Relaxed structures from a DFT study of a free-standing (011) film of 3 cation layers cut from non-polar orthorhombic (Pbcn) HfO2; indexed on a 4.9 × 5.7 × 5.2 Å cell, bare

They can include metastable forms, forms that only their symmetry keeps from distorting, and reference structures, such as a clean host or a free molecule. Many lattices were held, and may come from another functional. Learned potentials proposed many of the starting structures, and made any amorphous part.

A film (6 Hf and 12 O atoms), relaxed in r2SCAN+rVV10:
18
Lattice="4.8995 0 0 0 7.7247 0 0 0 19.5" pbc="T T F"
O 0.98 2.375 7.024
O 3.763 5.083 7.287
Hf 2.411 3.646 7.545
O 0.87 7.26 7.856
Hf 0.183 1.275 8.486
O 3.443 2.54 8.721
Hf 4.781 5.861 8.765
O 1.394 4.41 9.023
O 3.697 7.539 9.401
O 1.247 1.637 10.1
O 3.844 4.765 10.475
Hf 2.332 3.314 10.735
O 0.994 6.634 10.778
Hf 2.633 0.176 11.014
O 3.32 1.916 11.645
Hf 4.861 5.529 11.954
O 1.314 4.094 12.214
O 3.431 6.801 12.476

A film (6 Hf and 12 O atoms), relaxed in r2SCAN+rVV10:
18
Lattice="4.8995 0 0 0 7.7247 0 0 0 19.3" pbc="T T F"
O 0.624 7.521 7.021
O 3.511 2.644 7.401
O 1.305 4.438 7.686
Hf 4.58 1.191 8.065
Hf 0.155 5.962 8.096
O 3.466 7.336 8.601
Hf 2.445 3.435 8.896
O 1.235 1.726 9.261
O 3.891 4.767 9.479
O 1.018 6.496 9.82
O 3.673 1.812 10.037
Hf 2.464 0.104 10.402
O 1.443 3.927 10.697
Hf 0.329 2.348 11.234
Hf 4.754 5.301 11.203
O 3.604 6.825 11.613
O 1.398 0.894 11.898
O 4.286 3.742 12.279
